Relaxed structures from a DFT study of F on O's site next to Mg on In's site in In2O3 (Ia-3); on the In site with 6 O at a mean 2.18 Å

They can include metastable forms, forms that only their symmetry keeps from distorting, and reference structures, such as a clean host or a free molecule. Many lattices were held, and may come from another functional. Learned potentials proposed many of the starting structures, and made any amorphous part.

A supercell with the defect (1 F, 63 In, 1 Mg and 95 O atoms, charge +1, net moment 1 μB), relaxed in HSE06:
160
Lattice="0 -10.157 -10.157 0 -10.157 10.157 -10.157 0 10.157" pbc="T T T"
In -2.193 -10.148 -7.612
In -0.002 -7.614 -7.273
O -0.962 -11.572 -6.388
O -1.418 -8.812 -6.034
In -2.554 -12.344 -5.091
O -1.443 -13.89 -4.137
O -3.673 -8.818 -4.106
O -4.121 -11.594 -3.748
O -0.96 -6.499 -3.729
O -1.332 -11.094 -3.601
In -0.042 -12.74 -2.947
In -2.967 -10.189 -2.563
In -2.202 -15.239 -2.538
In -2.195 -5.093 -2.543
In -0.005 -17.777 -2.201
In -5.091 -12.704 -2.183
O -1.216 -9.359 -1.54
O -3.717 -14.248 -1.412
O -0.941 -13.792 -1.368
O -6.423 -11.114 -1.411
O -4.005 -8.716 -1.323
O -0.975 -3.7 -1.339
O -1.42 -16.574 -0.979
O -3.68 -11.491 -0.969
O -1.41 -6.526 -0.982
In -5.073 -15.23 0.006
In 0 -15.237 -0.006
In -2.519 -13.01 0.007
In -7.624 -12.351 0.006
In -5.082 -10.155 0.02
In -2.549 -2.889 0.004
In -2.576 -7.914 0.1
O -1.385 -11.479 0.943
O -3.654 -16.574 0.969
O -6.503 -8.811 0.971
O -3.677 -6.393 1
O -1.431 -1.351 0.983
O -4.102 -13.804 1.345
O -0.98 -8.74 1.254
O -4.114 -3.651 1.349
O -0.969 -18.895 1.35
O -1.336 -14.264 1.402
O -6.057 -11.576 1.357
O -8.823 -11.129 1.424
O -3.757 -9.175 1.448
O -6.434 -6.045 1.421
O -1.347 -4.116 1.421
In -5.107 -7.603 2.216
In -0.003 -2.539 2.203
In -2.878 -15.227 2.533
In -7.282 -10.163 2.543
In -2.181 -10.184 2.498
In -2.89 -5.062 2.557
In -0.013 -7.633 2.847
In -5.081 -12.699 2.89
In -5.074 -2.537 2.903
O -3.736 -11.132 3.649
O -1.348 -6.056 3.643
O -4.105 -16.657 3.735
O -1.346 -16.204 3.658
O -6.426 -14.259 3.666
O -0.969 -11.58 3.729
O -8.815 -9.192 3.669
O -6.056 -8.74 3.736
O -4.117 -6.492 3.744
O -6.427 -4.103 3.658
O -3.731 -0.959 3.667
O -9.187 -13.8 3.75
O -3.659 -13.895 4.112
O -6.52 -11.495 4.131
O -1.426 -8.816 4.061
O -8.739 -6.419 4.102
O -3.664 -3.729 4.112
In -2.539 -17.427 5.078
In -5.08 -15.239 5.074
In -0.005 -15.223 5.068
In -7.618 -13.035 5.098
In -2.539 -12.352 5.073
In -5.063 -10.154 5.069
In -0.009 -10.158 5.069
In -10.149 -10.142 5.094
In -7.602 -7.943 5.06
In -2.537 -7.279 5.064
In -5.086 -5.073 5.084
In 0 -5.096 5.058
In -7.629 -2.879 5.074
O -3.644 -8.811 6.045
O -6.502 -16.579 6.05
O -1.425 -13.892 6.054
O -6.501 -6.415 6.05
O -8.742 -11.497 6.182
O -6.057 -13.822 6.434
O -4.119 -11.576 6.426
O -9.164 -8.717 6.41
O -0.973 -6.494 6.414
O -6.054 -3.651 6.425
O -6.418 -19.338 6.514
O -3.732 -16.213 6.498
O -8.822 -14.27 6.494
O -1.349 -11.13 6.498
O -6.393 -9.167 6.495
O -3.733 -6.043 6.497
O -8.816 -4.111 6.496
In -5.072 -17.768 7.277
In -0.004 -12.704 7.274
In -5.062 -7.601 7.273
In -7.274 -15.246 7.618
In -2.886 -10.158 7.615
In -7.92 -10.068 7.623
In -7.268 -5.069 7.618
In -5.086 -12.702 7.961
In -10.086 -7.586 7.951
O -8.81 -16.208 8.732
O -3.733 -14.277 8.74
O -1.352 -9.187 8.741
O -8.803 -6.038 8.747
O -6.038 -16.669 8.82
O -6.517 -11.152 8.769
O -4.113 -8.742 8.811
O -6.048 -6.495 8.812
O -9.196 -1.431 8.817
F -9.324 -11.566 8.897
O -8.745 -18.973 9.182
O -6.5 -13.889 9.194
O -3.689 -11.508 9.184
O -8.756 -8.853 9.186
O -6.499 -3.73 9.193
In -7.628 -17.434 10.157
In -5.088 -15.229 10.164
In -0.006 -10.16 10.158
In -5.072 -10.144 10.16
In -2.538 -7.958 10.159
In -7.617 -7.295 10.152
In -10.155 -5.088 10.17
In -7.537 -12.368 10.266
Mg -10.111 -10.126 10.275
O -8.729 -13.889 11.111
O -6.491 -8.815 11.123
O -8.74 -3.737 11.138
O -9.192 -16.654 11.498
O -5.999 -11.559 11.524
O -8.783 -11.12 11.524
O -9.185 -6.508 11.491
O -3.73 -9.178 11.581
O -6.424 -6.051 11.575
In -10.151 -12.664 12.319
In -5.078 -7.61 12.353
In -7.973 -15.231 12.698
In -7.288 -10.147 12.69
In -7.956 -5.078 12.697
O -8.829 -9.185 13.8
O -9.192 -13.804 13.874
O -6.065 -8.727 13.889
O -8.741 -6.425 14.247
O -6.508 -11.495 14.261
In -5.101 -10.147 15.223
In -7.628 -7.957 15.233
O -8.742 -11.499 16.208
O -9.192 -8.736 16.57
In -7.97 -10.159 17.774
